Relaxed structures: Fm-3m AgCl(100) on Pm-3m LaAlO3(100)

4 cells of AgCl(100) on 4 of LaAlO3(100), with [01-1] along [010]; the film is strained by −3.0% and −3.0% in the plane and +3.1% along its normal. The learned potential PET-MAD placed the film on the substrate, for up to three pairs of terminations. DFT then relaxed up to 6 Å on each side of the interface, with the rest of the substrate held and the rest of the film rigid, and the same atoms of each slab alone.

The interface (32 Ag, 20 Al, 32 Cl, 20 La and 60 O atoms), relaxed in r2SCAN+rVV10:
164
Lattice="7.5497 0 0 0 7.5497 0 0 0 53.76" pbc="T T F"
O 5.663 3.775 6.511
O 1.887 1.883 7.816
La 3.934 3.773 7.804
La 7.397 3.777 7.802
O 1.878 5.673 7.817
O 5.656 1.515 7.965
O 5.662 6.032 7.966
La 3.807 -0.001 8.084
La 7.521 7.549 8.085
O 5.663 3.773 9.596
Al 1.887 1.929 9.748
Al 1.886 5.62 9.748
O 1.889 0 9.783
O 0 1.873 9.797
O 3.774 1.874 9.8
Al 5.662 1.863 9.826
O 0 5.674 9.802
O 3.774 5.673 9.798
Al 5.662 5.685 9.827
O 1.887 3.775 9.882
O 5.662 7.548 10.088
La 0.033 0.003 11.72
La 3.739 0.002 11.719
O 1.886 1.855 11.696
O 5.664 2.01 11.698
La 0.015 3.777 11.689
La 3.756 3.777 11.688
O 5.661 5.537 11.698
O 1.888 5.694 11.697
O 1.887 0 13.585
O 5.662 0 13.585
O 0 1.887 13.585
Al 1.887 1.887 13.585
O 3.775 1.887 13.585
Al 5.662 1.887 13.585
O 1.887 3.775 13.585
O 5.662 3.775 13.585
O 0 5.662 13.585
Al 1.887 5.662 13.585
O 3.775 5.662 13.585
Al 5.662 5.662 13.585
La 0 0 15.472
La 3.775 0 15.472
O 1.887 1.887 15.472
O 5.662 1.887 15.472
La 0 3.775 15.472
La 3.775 3.775 15.472
O 1.887 5.662 15.472
O 5.662 5.662 15.472
O 1.887 0 17.36
O 5.662 0 17.36
O 0 1.887 17.36
Al 1.887 1.887 17.36
O 3.775 1.887 17.36
Al 5.662 1.887 17.36
O 1.887 3.775 17.36
O 5.662 3.775 17.36
O 0 5.662 17.36
Al 1.887 5.662 17.36
O 3.775 5.662 17.36
Al 5.662 5.662 17.36
La 0 0 19.247
La 3.775 0 19.247
O 1.887 1.887 19.247
O 5.662 1.887 19.247
La 0 3.775 19.247
La 3.775 3.775 19.247
O 1.887 5.662 19.247
O 5.662 5.662 19.247
O 5.663 3.775 21.017
O 1.888 0 21.092
O 0.001 1.872 21.139
Al 1.888 1.875 21.119
O 3.775 1.872 21.139
Al 5.663 1.916 21.147
Al 5.663 5.634 21.147
O 0.001 5.677 21.138
Al 1.888 5.674 21.119
O 3.775 5.678 21.139
O 1.888 3.775 21.162
O 5.663 0 21.275
La 0.067 0 23.036
O 1.888 1.816 23.019
La 0.06 3.774 23.019
La 3.716 3.775 23.019
O 1.888 5.732 23.019
La 3.71 7.549 23.036
O 5.663 2.148 23.061
O 5.664 5.401 23.061
O 5.663 -0.001 24.628
Al 5.664 1.714 24.849
O 1.888 3.775 24.77
Al 5.663 5.834 24.849
O 1.888 0 24.907
Al 1.888 1.914 24.9
O 3.857 2.012 24.883
O 7.47 2.012 24.881
O 3.856 5.537 24.881
O 7.47 5.537 24.882
Al 1.888 5.635 24.9
Ag 3.819 3.772 26.772
Ag 7.508 3.773 26.77
Ag 0.089 7.546 26.985
Ag 3.69 7.548 26.984
Cl 5.665 1.858 27.312
Cl 5.663 5.683 27.312
Cl 1.889 1.95 27.39
Cl 1.89 5.594 27.39
Cl 0.003 7.538 30.033
Cl 3.772 7.538 30.034
Cl 3.794 3.762 30.063
Cl 7.532 3.763 30.064
Ag 1.887 1.896 30.184
Ag 5.662 1.873 30.162
Ag 1.887 5.639 30.184
Ag 5.662 5.661 30.163
Cl 1.897 1.77 32.945
Cl 5.672 1.77 32.945
Ag 0.01 3.657 32.945
Ag 3.785 3.657 32.945
Cl 1.897 5.545 32.945
Cl 5.672 5.545 32.945
Ag 0.01 7.432 32.945
Ag 3.785 7.432 32.945
Ag 1.897 1.77 35.781
Ag 5.672 1.77 35.781
Cl 0.01 3.657 35.781
Cl 3.785 3.657 35.781
Ag 1.897 5.545 35.781
Ag 5.672 5.545 35.781
Cl 0.01 7.432 35.781
Cl 3.785 7.432 35.781
Cl 1.897 1.77 38.617
Cl 5.672 1.77 38.617
Ag 0.01 3.657 38.617
Ag 3.785 3.657 38.617
Cl 1.897 5.545 38.617
Cl 5.672 5.545 38.617
Ag 0.01 7.432 38.617
Ag 3.785 7.432 38.617
Ag 1.897 1.77 41.453
Ag 5.672 1.77 41.453
Cl 0.01 3.657 41.453
Cl 3.785 3.657 41.453
Ag 1.897 5.545 41.453
Ag 5.672 5.545 41.453
Cl 0.01 7.432 41.453
Cl 3.785 7.432 41.453
Cl 1.943 1.788 44.229
Cl 5.718 1.788 44.229
Cl 1.943 5.563 44.229
Cl 5.718 5.563 44.229
Ag 0.054 3.671 44.456
Ag 3.829 3.671 44.456
Ag 0.054 7.446 44.456
Ag 3.829 7.446 44.456
Ag 1.924 1.8 46.958
Ag 5.699 1.8 46.958
Ag 1.924 5.575 46.958
Ag 5.699 5.575 46.958
Cl 0.038 3.691 47.282
Cl 3.813 3.691 47.282
Cl 0.038 7.466 47.282
Cl 3.813 7.466 47.282

The strained slab of Fm-3m AgCl(100) alone (32 Ag and 32 Cl atoms), relaxed in r2SCAN+rVV10:
64
Lattice="7.5497 0 0 0 7.5497 0 0 0 33.6" pbc="T T F"
Cl 1.87 2.508 6.748
Cl 5.646 2.623 6.737
Cl 1.953 6.283 6.745
Cl 5.726 6.398 6.743
Ag 0.016 0.728 7.197
Ag 3.798 0.731 7.199
Ag 0.025 4.503 7.194
Ag 3.806 4.499 7.188
Ag 1.91 1.678 9.522
Ag 5.686 1.676 9.47
Ag 1.91 5.449 9.498
Ag 5.683 5.452 9.465
Cl 0.012 3.573 9.79
Cl 3.795 3.573 9.792
Cl 0.026 7.346 9.792
Cl 3.805 7.348 9.79
Cl 1.903 1.702 12.568
Cl 5.677 1.702 12.568
Ag 0.015 3.59 12.568
Ag 3.79 3.59 12.568
Cl 1.903 5.477 12.568
Cl 5.677 5.477 12.568
Ag 0.015 7.365 12.568
Ag 3.79 7.365 12.568
Ag 1.903 1.702 15.404
Ag 5.677 1.702 15.404
Cl 0.015 3.59 15.404
Cl 3.79 3.59 15.404
Ag 1.903 5.477 15.404
Ag 5.677 5.477 15.404
Cl 0.015 7.365 15.404
Cl 3.79 7.365 15.404
Cl 1.903 1.702 18.241
Cl 5.677 1.702 18.241
Ag 0.015 3.59 18.241
Ag 3.79 3.59 18.241
Cl 1.903 5.477 18.241
Cl 5.677 5.477 18.241
Ag 0.015 7.365 18.241
Ag 3.79 7.365 18.241
Ag 1.903 1.702 21.077
Ag 5.677 1.702 21.077
Cl 0.015 3.59 21.077
Cl 3.79 3.59 21.077
Ag 1.903 5.477 21.077
Ag 5.677 5.477 21.077
Cl 0.015 7.365 21.077
Cl 3.79 7.365 21.077
Cl 1.948 1.72 23.852
Cl 5.723 1.72 23.852
Cl 1.948 5.495 23.852
Cl 5.723 5.495 23.852
Ag 0.06 3.604 24.079
Ag 3.835 3.604 24.079
Ag 0.06 7.379 24.079
Ag 3.835 7.379 24.079
Ag 1.929 1.733 26.582
Ag 5.704 1.733 26.582
Ag 1.929 5.508 26.582
Ag 5.704 5.508 26.582
Cl 0.044 3.623 26.905
Cl 3.818 3.623 26.905
Cl 0.044 7.398 26.905
Cl 3.818 7.398 26.905

The interface (32 Ag, 20 Al, 32 Cl, 20 La and 60 O atoms), relaxed in r2SCAN+rVV10:
164
Lattice="7.5497 0 0 0 7.5497 0 0 0 53.76" pbc="T T F"
O 0.111 2.016 6.915
O 3.663 2.019 6.913
O 0.109 5.532 6.914
O 3.662 5.53 6.914
O 5.662 7.549 6.926
Al 5.663 1.917 6.968
O 5.663 3.774 7.015
Al 5.663 5.633 6.969
Al 1.887 1.713 7.074
Al 1.886 5.838 7.074
O 1.888 0 7.204
La 3.849 0.001 8.795
La 7.475 0.002 8.794
O 5.661 1.831 8.811
O 1.887 2.134 8.818
La 3.841 3.777 8.789
La 7.483 3.776 8.789
O 1.887 5.41 8.817
O 5.661 5.715 8.811
O 1.886 7.548 10.584
Al 1.888 1.913 10.701
O 3.782 1.868 10.699
Al 5.662 1.879 10.719
O 7.543 1.874 10.699
O 5.661 3.774 10.668
Al 1.888 5.634 10.701
O 3.781 5.678 10.698
Al 5.662 5.668 10.719
O 7.543 5.672 10.698
O 5.666 7.549 10.729
O 1.892 3.774 10.835
La 0 0 12.581
La 3.775 0 12.581
O 1.887 1.887 12.581
O 5.662 1.887 12.581
La 0 3.775 12.581
La 3.775 3.775 12.581
O 1.887 5.662 12.581
O 5.662 5.662 12.581
O 1.887 0 14.469
O 5.662 0 14.469
O 0 1.887 14.469
Al 1.887 1.887 14.469
O 3.775 1.887 14.469
Al 5.662 1.887 14.469
O 1.887 3.775 14.469
O 5.662 3.775 14.469
O 0 5.662 14.469
Al 1.887 5.662 14.469
O 3.775 5.662 14.469
Al 5.662 5.662 14.469
La 0 0 16.356
La 3.775 0 16.356
O 1.887 1.887 16.356
O 5.662 1.887 16.356
La 0 3.775 16.356
La 3.775 3.775 16.356
O 1.887 5.662 16.356
O 5.662 5.662 16.356
O 1.887 0 18.244
O 5.662 0 18.244
O 0 1.887 18.244
Al 1.887 1.887 18.244
O 3.775 1.887 18.244
Al 5.662 1.887 18.244
O 1.887 3.775 18.244
O 5.662 3.775 18.244
O 0 5.662 18.244
Al 1.887 5.662 18.244
O 3.775 5.662 18.244
Al 5.662 5.662 18.244
La 3.794 0 20.116
La 7.531 0 20.116
O 5.663 1.849 20.14
O 1.887 2.004 20.135
La 3.776 3.775 20.14
La 7.549 3.775 20.14
O 1.887 5.547 20.135
O 5.663 5.701 20.14
O 1.885 0.001 21.743
Al 1.888 1.867 22.015
O 3.781 1.885 22.039
O 7.544 1.89 22.041
O 5.66 3.776 21.963
Al 1.888 5.684 22.015
O 3.781 5.667 22.039
O 7.545 5.662 22.04
O 5.665 0.001 22.085
Al 5.663 1.916 22.062
Al 5.663 5.636 22.061
O 1.891 3.776 22.196
La 0.044 0.001 23.801
La 3.733 0.001 23.802
O 1.889 1.515 23.867
O 1.888 6.037 23.867
O 5.662 1.949 24.027
La 0.057 3.776 23.974
La 3.721 3.776 23.975
O 5.662 5.604 24.027
O 1.889 3.777 25.204
Ag 5.667 1.776 26.513
Ag 5.666 5.773 26.512
Ag 1.891 2.067 26.69
Ag 1.891 5.478 26.703
Cl 0.096 0 26.764
Cl 3.686 0 26.764
Cl 4.063 3.775 27.111
Cl 7.268 3.776 27.113
Cl 1.886 1.905 29.548
Cl 1.885 5.653 29.553
Ag 0.039 0.004 29.717
Ag 3.731 0.003 29.718
Cl 5.66 1.813 29.717
Cl 5.661 5.745 29.717
Ag 3.822 3.778 29.808
Ag 7.497 3.777 29.81
Cl 0.005 0.031 32.537
Cl 3.78 0.031 32.537
Ag 1.892 1.918 32.537
Ag 5.667 1.918 32.537
Cl 0.005 3.806 32.537
Cl 3.78 3.806 32.537
Ag 1.892 5.693 32.537
Ag 5.667 5.693 32.537
Ag 0.005 0.031 35.373
Ag 3.78 0.031 35.373
Cl 1.892 1.918 35.373
Cl 5.667 1.918 35.373
Ag 0.005 3.806 35.373
Ag 3.78 3.806 35.373
Cl 1.892 5.693 35.373
Cl 5.667 5.693 35.373
Cl 0.005 0.031 38.209
Cl 3.78 0.031 38.209
Ag 1.892 1.918 38.209
Ag 5.667 1.918 38.209
Cl 0.005 3.806 38.209
Cl 3.78 3.806 38.209
Ag 1.892 5.693 38.209
Ag 5.667 5.693 38.209
Ag 0.005 0.031 41.046
Ag 3.78 0.031 41.046
Cl 1.892 1.918 41.046
Cl 5.667 1.918 41.046
Ag 0.005 3.806 41.046
Ag 3.78 3.806 41.046
Cl 1.892 5.693 41.046
Cl 5.667 5.693 41.046
Cl 0.051 0.049 43.821
Cl 3.825 0.049 43.821
Cl 0.051 3.824 43.821
Cl 3.825 3.824 43.821
Ag 1.937 1.932 44.048
Ag 5.712 1.932 44.048
Ag 1.937 5.707 44.048
Ag 5.712 5.707 44.048
Ag 0.032 0.061 46.551
Ag 3.806 0.061 46.551
Ag 0.032 3.836 46.551
Ag 3.806 3.836 46.551
Cl 1.921 1.952 46.874
Cl 5.696 1.952 46.874
Cl 1.921 5.726 46.874
Cl 5.696 5.726 46.874

The interface (32 Ag, 20 Al, 32 Cl, 20 La and 60 O atoms), relaxed in r2SCAN+rVV10:
164
Lattice="7.5497 0 0 0 7.5497 0 0 0 56" pbc="T T F"
O 5.934 1.886 7.295
O 5.935 5.662 7.295
La 7.214 0.001 7.506
La 7.213 3.775 7.506
O 1.81 0 8.986
O 1.813 3.774 8.988
O 0.097 1.887 9.141
Al 5.506 1.888 9.138
O 0.097 5.66 9.14
Al 5.505 5.664 9.138
O 5.719 0 9.279
Al 1.943 1.887 9.324
O 5.716 3.775 9.278
Al 1.943 5.662 9.324
O 3.734 1.888 9.38
O 3.733 5.665 9.378
La 3.81 0.002 11.07
La 7.515 0.005 11.104
O 1.842 1.884 11.125
O 5.708 1.887 11.091
La 3.811 3.779 11.068
La 7.513 3.778 11.104
O 1.843 5.661 11.125
O 5.706 5.66 11.091
O 1.887 0 12.99
O 5.662 0 12.99
O 0 1.887 12.99
Al 1.887 1.887 12.99
O 3.775 1.887 12.99
Al 5.662 1.887 12.99
O 1.887 3.775 12.99
O 5.662 3.775 12.99
O 0 5.662 12.99
Al 1.887 5.662 12.99
O 3.775 5.662 12.99
Al 5.662 5.662 12.99
La 0 0 14.877
La 3.775 0 14.877
O 1.887 1.887 14.877
O 5.662 1.887 14.877
La 0 3.775 14.877
La 3.775 3.775 14.877
O 1.887 5.662 14.877
O 5.662 5.662 14.877
O 1.887 0 16.765
O 5.662 0 16.765
O 0 1.887 16.765
Al 1.887 1.887 16.765
O 3.775 1.887 16.765
Al 5.662 1.887 16.765
O 1.887 3.775 16.765
O 5.662 3.775 16.765
O 0 5.662 16.765
Al 1.887 5.662 16.765
O 3.775 5.662 16.765
Al 5.662 5.662 16.765
La 0 0 18.652
La 3.775 0 18.652
O 1.887 1.887 18.652
O 5.662 1.887 18.652
La 0 3.775 18.652
La 3.775 3.775 18.652
O 1.887 5.662 18.652
O 5.662 5.662 18.652
Al 1.891 1.887 20.542
O 3.774 1.88 20.512
Al 5.666 1.886 20.532
O 1.893 3.773 20.549
O 5.664 3.773 20.535
Al 1.89 5.66 20.542
O 3.774 5.667 20.514
Al 5.666 5.661 20.531
O 5.676 7.548 20.532
O 0.007 1.892 20.57
O 0.007 5.655 20.568
O 1.882 7.548 20.552
O 1.968 1.887 22.446
O 5.592 1.882 22.411
La 3.758 3.772 22.415
O 1.966 5.658 22.446
O 5.595 5.663 22.411
La 3.758 7.547 22.412
La 0.031 3.772 22.475
La 0.031 7.546 22.472
Al 5.718 1.884 24.213
O 7.52 1.877 24.173
O 1.969 3.771 24.23
Al 5.718 5.658 24.213
O 7.52 5.659 24.177
O 1.976 7.546 24.226
Al 1.776 1.884 24.347
Al 1.778 5.662 24.346
O 3.884 1.887 24.501
O 5.598 3.77 24.457
O 3.882 5.655 24.497
O 5.59 7.545 24.466
La 3.505 3.768 26.083
La 3.515 7.543 26.079
O 2.054 1.874 26.195
O 2.056 5.655 26.194
Ag 0.271 1.317 27.143
Ag 0.252 5.132 27.123
Cl 5.834 0.403 28.097
Cl 5.83 4.188 28.08
Cl 2.413 3.715 28.945
Cl 2.424 7.485 28.946
Ag 4.284 1.983 29.367
Ag 4.292 5.748 29.387
Ag 1.492 0.041 31.509
Cl 7.175 1.933 31.475
Ag 1.491 3.807 31.512
Cl 7.173 5.708 31.482
Ag 5.346 0.027 31.613
Ag 5.347 3.808 31.611
Cl 3.456 1.901 31.86
Cl 3.437 5.675 31.864
Cl 1.579 0.018 34.52
Cl 5.354 0.018 34.52
Ag 3.466 1.906 34.52
Ag 7.241 1.906 34.52
Cl 1.579 3.793 34.52
Cl 5.354 3.793 34.52
Ag 3.466 5.681 34.52
Ag 7.241 5.681 34.52
Ag 1.579 0.018 37.357
Ag 5.354 0.018 37.357
Cl 3.466 1.906 37.357
Cl 7.241 1.906 37.357
Ag 1.579 3.793 37.357
Ag 5.354 3.793 37.357
Cl 3.466 5.681 37.357
Cl 7.241 5.681 37.357
Cl 1.579 0.018 40.193
Cl 5.354 0.018 40.193
Ag 3.466 1.906 40.193
Ag 7.241 1.906 40.193
Cl 1.579 3.793 40.193
Cl 5.354 3.793 40.193
Ag 3.466 5.681 40.193
Ag 7.241 5.681 40.193
Ag 1.579 0.018 43.029
Ag 5.354 0.018 43.029
Cl 3.466 1.906 43.029
Cl 7.241 1.906 43.029
Ag 1.579 3.793 43.029
Ag 5.354 3.793 43.029
Cl 3.466 5.681 43.029
Cl 7.241 5.681 43.029
Cl 1.625 0.036 45.805
Cl 5.399 0.036 45.805
Cl 1.625 3.811 45.805
Cl 5.399 3.811 45.805
Ag 3.511 1.92 46.032
Ag 7.286 1.92 46.032
Ag 3.511 5.695 46.032
Ag 7.286 5.695 46.032
Ag 1.606 0.049 48.534
Ag 5.38 0.049 48.534
Ag 1.606 3.824 48.534
Ag 5.38 3.824 48.534
Cl 3.495 1.939 48.857
Cl 7.27 1.939 48.857
Cl 3.495 5.714 48.857
Cl 7.27 5.714 48.857
